Relaxed crystal structures

AgGa3P2Se2 (P-4m2), relaxed in r2SCAN:
{"group": "P-4m2", "cell": {"a": 3.892, "c": 11.874}, "sites": [["Ag", "1a", 0, 0, 0], ["Ga", "1d", 0, 0, 0.5], ["Ga", "2f", 0.5, 0.5, 0.273], ["P", "2g", 0, 0.5, 0.386], ["Se", "2g", 0, 0.5, 0.8493]]}
